Relaxed structures: Fm-3m CaS(100) on Pca21 Bi2MoO6(110)

6 cells of CaS(100) on 1 of Bi2MoO6(110), with [001] along [001]; the film is strained by +0.2% and −3.7% in the plane and +0.9% along its normal. The learned potential PET-MAD placed the film on the substrate, for up to three pairs of terminations. DFT then relaxed up to 6 Å on each side of the interface, with the rest of the substrate held and the rest of the film rigid, and the same atoms of each slab alone.

The interface (32 Bi, 42 Ca, 16 Mo, 96 O and 42 S atoms), relaxed in r2SCAN+rVV10:
228
Lattice="5.4732 0 0 0 17.0845 0 0 0 53.76" pbc="T T F"
O 0.697 9.064 6.807
O 3.95 1.252 7.148
O 3.897 10.589 7.315
Bi 2.597 7.65 7.398
Bi 2.861 15.904 7.467
O 0.594 2.971 7.617
O 0.784 16.944 7.854
O 1.363 6.086 8.043
Mo 5.38 1.454 8.116
Mo 5.331 9.983 8.072
O 4.263 14.313 8.105
O 1.613 14.321 8.196
O 3.959 6.139 8.266
Bi 2.696 4.416 8.778
O 0.618 11.402 8.867
Bi 2.899 12.709 8.974
O 1.978 8.911 9.065
O 4.657 8.853 9.316
O 1.846 1.679 9.536
O 3.302 16.394 9.508
Bi 0.114 15.009 9.644
O 4.658 1.554 9.781
Bi 5.405 6.489 9.863
O 4.232 4.694 10.59
O 1.545 4.79 10.562
O 4.356 13.387 10.645
Mo 2.803 0.761 10.653
O 3.235 7.248 10.707
Mo 2.844 9.025 10.684
O 1.617 13.361 10.731
O 3.429 10.749 10.757
Bi 0.113 11.794 11.494
O 1.579 17.007 11.614
Bi 5.464 3.138 11.668
O 3.255 2.133 11.773
O 1.462 9.11 11.773
O 4.285 16.804 12.133
Bi 2.745 5.552 12.293
O 0.512 6.678 12.379
O 4.203 8.818 12.405
Bi 2.813 14.094 12.491
O 0.602 14.977 13.008
O 4.35 12.475 13.246
O 4.282 3.95 13.347
O 1.545 3.982 13.251
Mo 0.102 8.211 13.341
O 1.613 12.45 13.321
Mo 0.102 16.736 13.335
O 0.512 1.454 13.502
Bi 2.755 2.344 14.075
O 0.602 9.807 14.149
O 2.032 7.604 14.278
Bi 2.813 10.823 14.274
O 2.032 16.649 14.448
O 4.769 7.452 14.73
Bi 0.076 13.278 14.904
O 4.769 16.496 14.9
O 3.339 14.294 15.029
Bi 0.018 4.673 15.103
O 3.249 5.562 15.676
O 1.545 3.067 15.831
Mo 2.839 7.365 15.843
Mo 2.839 15.89 15.837
O 4.282 3.034 15.927
O 1.613 11.626 15.932
O 4.35 11.651 15.857
O 3.339 9.124 16.169
Bi 0.076 10.007 16.687
O 3.249 0.339 16.799
O 1.467 15.283 16.773
Bi 0.018 1.394 16.883
O 1.467 7.279 16.955
O 4.203 15.068 17.409
Bi 2.755 3.869 17.48
O 0.512 4.924 17.565
O 4.203 7.063 17.591
Bi 2.813 12.34 17.677
O 0.602 13.223 18.194
O 1.545 2.228 18.437
O 4.35 10.721 18.432
O 4.282 2.196 18.533
Mo 0.102 6.457 18.526
O 1.613 10.696 18.506
Mo 0.102 14.982 18.52
O 0.512 16.785 18.687
Bi 2.755 0.59 19.261
O 0.602 8.053 19.335
O 2.032 5.85 19.463
Bi 2.813 9.069 19.46
O 2.032 14.895 19.633
O 4.769 5.697 19.916
Bi 0.076 11.524 20.089
O 4.769 14.742 20.086
O 3.339 12.54 20.214
Bi 0.018 2.919 20.288
O 3.249 3.808 20.862
O 1.545 1.313 21.017
Mo 2.839 5.611 21.029
O 4.35 9.897 21.043
Mo 2.839 14.135 21.023
O 4.282 1.28 21.113
O 1.613 9.872 21.117
O 3.339 7.37 21.355
Bi 0.066 8.255 21.855
O 1.497 13.505 21.972
O 3.302 15.647 21.985
Bi 5.443 16.756 22.058
O 1.529 5.526 22.199
O 4.225 13.186 22.534
Bi 2.738 2.109 22.699
O 0.561 3.136 22.653
O 4.277 5.327 22.822
Bi 2.845 10.575 22.859
O 4.357 9.014 23.615
O 1.596 8.994 23.704
O 1.521 0.531 23.798
O 4.287 0.478 23.751
Mo 0.028 4.477 23.762
O 0.746 11.686 23.772
Mo 5.464 13.329 23.771
O 0.504 15.058 23.755
Bi 2.688 15.867 24.57
Bi 2.881 7.338 24.684
O 0.726 5.829 24.811
O 1.859 3.334 24.915
O 4.528 3.538 24.865
O 4.431 13.468 25.23
O 3.293 10.989 25.336
Bi 0.173 9.649 25.356
Bi 0.039 0.953 25.514
O 1.675 13.511 25.615
O 1.538 8.03 26.198
O 4.348 8.05 26.173
O 1.298 16.353 26.244
O 4.138 16.426 26.175
O 3.449 5.484 26.286
Mo 2.703 3.841 26.411
Mo 2.611 12.211 26.442
Bi 0.18 6.513 26.939
Bi 5.327 14.874 27.01
O 3.586 2.508 27.164
O 1.417 11.277 27.327
O 1.343 4.185 27.483
O 3.714 12.913 27.633
Ca 3.964 1.947 29.457
S 4.118 16.067 29.505
S 1.093 7.567 29.589
Ca 1.181 10.515 29.574
S 3.964 4.817 29.732
S 1.229 1.817 29.774
Ca 1.226 4.611 29.796
S 3.921 10.375 29.797
S 1.181 13.402 29.809
Ca 3.823 7.627 29.869
Ca 3.914 13.181 29.888
Ca 1.374 16.184 29.908
S 3.959 1.859 32.548
Ca 1.222 1.889 32.586
S 1.211 4.739 32.618
Ca 3.948 4.696 32.58
Ca 1.164 7.583 32.601
S 3.903 7.563 32.622
S 1.195 10.415 32.57
Ca 3.931 10.418 32.599
Ca 1.204 13.253 32.625
S 1.267 16.117 32.638
Ca 4.007 16.136 32.613
S 3.941 13.289 32.661
S 1.209 1.876 35.46
Ca 3.946 1.876 35.46
Ca 1.209 4.723 35.46
S 3.946 4.723 35.46
S 1.209 7.57 35.46
Ca 3.946 7.57 35.46
Ca 1.209 10.418 35.46
S 3.946 10.418 35.46
S 1.209 13.265 35.46
Ca 3.946 13.265 35.46
Ca 1.209 16.113 35.46
S 3.946 16.113 35.46
Ca 1.209 1.876 38.326
S 3.946 1.876 38.326
S 1.209 4.723 38.326
Ca 3.946 4.723 38.326
Ca 1.209 7.57 38.326
S 3.946 7.57 38.326
S 1.209 10.418 38.326
Ca 3.946 10.418 38.326
Ca 1.209 13.265 38.326
S 3.946 13.265 38.326
S 1.209 16.113 38.326
Ca 3.946 16.113 38.326
S 1.209 1.876 41.192
Ca 3.946 1.876 41.192
Ca 1.209 4.723 41.192
S 3.946 4.723 41.192
S 1.209 7.57 41.192
Ca 3.946 7.57 41.192
Ca 1.209 10.418 41.192
S 3.946 10.418 41.192
S 1.209 13.265 41.192
Ca 3.946 13.265 41.192
Ca 1.209 16.113 41.192
S 3.946 16.113 41.192
S 3.951 1.876 44.032
S 1.214 4.723 44.032
S 3.951 7.571 44.032
S 1.214 10.418 44.032
S 3.951 13.266 44.032
S 1.214 16.113 44.032
Ca 1.214 1.878 44.064
Ca 3.951 4.726 44.064
Ca 1.214 7.573 44.064
Ca 3.951 10.42 44.064
Ca 1.214 13.268 44.064
Ca 3.951 16.115 44.064
Ca 3.95 1.875 46.845
Ca 1.213 4.723 46.845
Ca 3.95 7.57 46.845
Ca 1.213 10.418 46.845
Ca 3.95 13.265 46.845
Ca 1.213 16.112 46.845
S 1.214 1.876 46.93
S 3.95 4.723 46.93
S 1.214 7.571 46.93
S 3.95 10.418 46.93
S 1.214 13.266 46.93
S 3.95 16.113 46.93

The strained slab of Fm-3m CaS(100) alone (42 Ca and 42 S atoms), relaxed in r2SCAN+rVV10:
84
Lattice="5.4732 0 0 0 17.0845 0 0 0 30.24" pbc="T T F"
S 1.195 1.857 6.517
S 3.932 4.705 6.517
S 1.195 7.552 6.516
S 3.932 10.399 6.517
S 1.195 13.247 6.517
S 3.932 16.094 6.516
Ca 3.932 1.857 6.612
Ca 1.195 4.704 6.612
Ca 3.931 7.552 6.612
Ca 1.195 10.399 6.612
Ca 3.932 13.246 6.612
Ca 1.195 16.094 6.612
Ca 1.194 1.857 9.386
S 3.931 1.858 9.408
S 1.194 4.705 9.408
Ca 3.931 4.705 9.386
Ca 1.194 7.552 9.386
S 3.931 7.553 9.408
S 1.194 10.4 9.408
Ca 3.931 10.4 9.386
Ca 1.194 13.247 9.386
S 3.931 13.247 9.408
S 1.194 16.095 9.408
Ca 3.931 16.095 9.386
S 1.193 1.858 12.253
Ca 3.93 1.858 12.253
Ca 1.193 4.706 12.253
S 3.93 4.706 12.253
S 1.193 7.553 12.253
Ca 3.93 7.553 12.253
Ca 1.193 10.4 12.253
S 3.93 10.4 12.253
S 1.193 13.248 12.253
Ca 3.93 13.248 12.253
Ca 1.193 16.095 12.253
S 3.93 16.095 12.253
Ca 1.193 1.858 15.119
S 3.93 1.858 15.119
S 1.193 4.706 15.119
Ca 3.93 4.706 15.119
Ca 1.193 7.553 15.119
S 3.93 7.553 15.119
S 1.193 10.4 15.119
Ca 3.93 10.4 15.119
Ca 1.193 13.248 15.119
S 3.93 13.248 15.119
S 1.193 16.095 15.119
Ca 3.93 16.095 15.119
S 1.193 1.858 17.985
Ca 3.93 1.858 17.985
Ca 1.193 4.706 17.985
S 3.93 4.706 17.985
S 1.193 7.553 17.985
Ca 3.93 7.553 17.985
Ca 1.193 10.4 17.985
S 3.93 10.4 17.985
S 1.193 13.248 17.985
Ca 3.93 13.248 17.985
Ca 1.193 16.095 17.985
S 3.93 16.095 17.985
S 3.935 1.859 20.825
S 1.198 4.706 20.825
S 3.935 7.554 20.825
S 1.198 10.401 20.825
S 3.935 13.249 20.825
S 1.198 16.096 20.825
Ca 1.198 1.861 20.857
Ca 3.935 4.708 20.857
Ca 1.198 7.556 20.857
Ca 3.935 10.403 20.857
Ca 1.198 13.251 20.857
Ca 3.935 16.098 20.857
Ca 3.934 1.858 23.638
Ca 1.197 4.705 23.638
Ca 3.934 7.553 23.638
Ca 1.197 10.4 23.638
Ca 3.934 13.248 23.638
Ca 1.197 16.095 23.638
S 1.198 1.859 23.723
S 3.934 4.706 23.723
S 1.198 7.554 23.723
S 3.934 10.401 23.723
S 1.198 13.248 23.723
S 3.934 16.096 23.723

The interface (32 Bi, 42 Ca, 16 Mo, 96 O and 42 S atoms), relaxed in r2SCAN+rVV10:
228
Lattice="5.4732 0 0 0 17.0845 0 0 0 53.76" pbc="T T F"
O 1.805 2.873 6.75
O 1.333 10.657 7.022
O 4.07 1.402 7.258
Bi 0.335 16.858 7.358
Bi 0.067 8.243 7.553
O 3.534 12.231 7.668
Mo 2.729 2.27 8.048
O 3.454 9.214 8.08
O 1.478 6.676 8.214
Mo 2.614 10.861 8.173
O 4.325 6.662 8.316
O 1.589 15.297 8.261
O 4.453 15.603 8.322
O 1.447 1.08 8.787
O 3.134 3.727 8.99
Bi 0.144 13.782 8.991
Bi 0.145 5.052 9.096
O 0.622 8.838 9.531
Bi 2.816 7.371 9.732
O 1.664 11.3 9.672
O 4.088 1.37 9.876
O 4.311 10.909 9.933
Bi 2.829 15.921 9.977
O 0.656 3.071 10.709
O 1.565 5.706 10.722
O 1.555 14.162 10.747
O 4.313 14.228 10.7
O 0.536 16.68 10.694
O 4.324 5.653 10.817
Mo 0.134 10.173 10.819
Mo 0.053 1.351 10.875
Bi 2.773 4.098 11.563
O 2.004 9.34 11.804
Bi 2.791 12.569 11.781
O 0.561 11.595 11.879
O 2.045 1.321 11.966
O 4.746 9.188 12.03
Bi 0.076 15.032 12.414
O 4.786 1.287 12.484
O 3.339 16.048 12.539
Bi 0.018 6.427 12.614
O 3.249 7.316 13.187
Mo 2.839 0.559 13.348
O 1.545 4.821 13.341
O 4.282 4.788 13.437
Mo 2.839 9.119 13.354
O 1.613 13.38 13.442
O 4.35 13.405 13.368
O 3.339 10.878 13.68
Bi 0.076 11.761 14.197
O 3.249 2.093 14.31
O 1.467 17.037 14.284
Bi 0.018 3.148 14.394
O 1.467 9.033 14.465
O 4.203 16.822 14.919
Bi 2.755 5.623 14.991
O 0.512 6.678 15.075
O 4.203 8.818 15.101
Bi 2.813 14.094 15.187
O 0.602 14.977 15.705
O 1.545 3.982 15.947
O 4.35 12.475 15.943
O 4.282 3.95 16.043
Mo 0.102 8.211 16.037
O 1.613 12.45 16.017
Mo 0.102 16.736 16.031
O 0.512 1.454 16.198
Bi 2.755 2.344 16.771
O 0.602 9.807 16.846
O 2.032 7.604 16.974
Bi 2.813 10.823 16.97
O 2.032 16.649 17.144
O 4.769 7.452 17.426
Bi 0.076 13.278 17.6
O 4.769 16.496 17.596
O 3.339 14.294 17.725
Bi 0.018 4.673 17.799
O 3.249 5.562 18.373
O 1.545 3.067 18.527
Mo 2.839 7.365 18.54
Mo 2.839 15.89 18.534
O 4.282 3.034 18.623
O 1.613 11.626 18.628
O 4.35 11.651 18.553
O 3.339 9.124 18.866
Bi 0.076 10.007 19.383
O 3.249 0.339 19.495
O 1.467 15.283 19.469
Bi 0.018 1.394 19.579
O 1.467 7.279 19.651
O 4.203 15.068 20.105
Bi 2.755 3.869 20.177
O 0.512 4.924 20.261
O 4.203 7.063 20.287
Bi 2.813 12.34 20.373
O 0.602 13.223 20.89
O 1.545 2.228 21.133
O 4.35 10.721 21.128
O 4.282 2.196 21.229
Mo 0.102 6.457 21.223
O 1.613 10.696 21.203
Mo 0.102 14.982 21.216
O 0.512 16.785 21.383
Bi 2.758 0.604 21.953
O 0.669 8.024 22.02
Bi 2.774 9.098 22.15
O 1.958 5.671 22.255
O 4.745 5.73 22.607
O 1.964 14.876 22.604
O 3.348 12.507 22.742
Bi 0.063 11.549 22.793
O 4.738 14.745 22.757
Bi 0.042 2.926 22.981
O 1.58 1.355 23.722
O 4.303 1.31 23.8
O 3.398 3.923 23.849
Mo 2.825 5.664 23.8
O 1.6 9.927 23.816
Mo 2.892 13.939 23.788
O 3.254 7.45 23.908
O 4.317 9.972 23.898
Bi 5.431 8.204 24.633
O 1.687 13.117 24.753
Bi 0.127 16.765 24.794
O 1.549 5.729 25.026
O 4.52 12.762 25.017
O 3.443 15.269 24.978
Bi 2.875 1.997 25.441
O 0.486 3.26 25.43
O 4.308 5.791 25.649
Bi 2.81 10.412 25.567
O 1.415 8.813 26.227
O 1.598 0.393 26.291
O 4.267 0.392 26.302
O 4.059 8.723 26.36
O 0.704 14.922 26.396
Mo 5.308 4.536 26.486
Mo 5.434 13.286 26.475
Bi 2.911 15.953 27.035
Bi 2.591 7.274 27.072
O 0.912 11.973 27.182
O 4.161 3.628 27.449
O 0.984 5.286 27.605
O 4.111 13.592 27.596
S 1.486 8.423 29.492
Ca 1.308 11.416 29.491
Ca 3.979 2.849 29.664
S 3.899 17.01 29.71
S 3.982 5.777 29.844
S 4.048 11.262 29.837
S 1.293 14.257 29.811
S 1.246 2.739 29.852
Ca 1.241 5.521 29.892
Ca 4.206 8.552 29.941
Ca 4.03 14.071 29.881
Ca 1.152 17.071 29.937
S 4 2.784 32.635
S 1.298 11.296 32.601
Ca 4.035 11.332 32.641
Ca 1.282 14.14 32.646
Ca 1.263 2.782 32.657
Ca 4.011 5.617 32.667
S 1.275 5.654 32.693
Ca 1.349 8.492 32.673
S 4.082 8.477 32.681
S 4.018 14.178 32.691
S 1.235 17.011 32.69
Ca 3.97 17.028 32.664
S 1.28 2.777 35.516
Ca 4.017 2.777 35.516
Ca 1.28 5.624 35.516
S 4.017 5.624 35.516
S 1.28 8.472 35.516
Ca 4.017 8.472 35.516
Ca 1.28 11.319 35.516
S 4.017 11.319 35.516
S 1.28 14.166 35.516
Ca 4.017 14.166 35.516
Ca 1.28 17.014 35.516
S 4.017 17.014 35.516
Ca 1.28 2.777 38.382
S 4.017 2.777 38.382
S 1.28 5.624 38.382
Ca 4.017 5.624 38.382
Ca 1.28 8.472 38.382
S 4.017 8.472 38.382
S 1.28 11.319 38.382
Ca 4.017 11.319 38.382
Ca 1.28 14.166 38.382
S 4.017 14.166 38.382
S 1.28 17.014 38.382
Ca 4.017 17.014 38.382
S 1.28 2.777 41.248
Ca 4.017 2.777 41.248
Ca 1.28 5.624 41.248
S 4.017 5.624 41.248
S 1.28 8.472 41.248
Ca 4.017 8.472 41.248
Ca 1.28 11.319 41.248
S 4.017 11.319 41.248
S 1.28 14.166 41.248
Ca 4.017 14.166 41.248
Ca 1.28 17.014 41.248
S 4.017 17.014 41.248
Ca 1.285 2.779 44.12
S 4.022 2.777 44.089
S 1.285 5.625 44.089
Ca 4.022 5.627 44.12
Ca 1.285 8.474 44.12
S 4.022 8.472 44.089
S 1.285 11.32 44.089
Ca 4.022 11.322 44.12
Ca 1.285 14.169 44.12
S 4.022 14.167 44.089
S 1.285 17.014 44.089
Ca 4.022 17.016 44.12
Ca 4.021 2.776 46.901
Ca 1.284 5.624 46.901
Ca 4.021 8.471 46.901
Ca 1.284 11.319 46.901
Ca 4.021 14.166 46.901
Ca 1.284 17.013 46.901
S 1.284 2.777 46.987
S 4.021 5.625 46.987
S 1.284 8.472 46.987
S 4.021 11.319 46.987
S 1.284 14.167 46.987
S 4.021 17.014 46.987
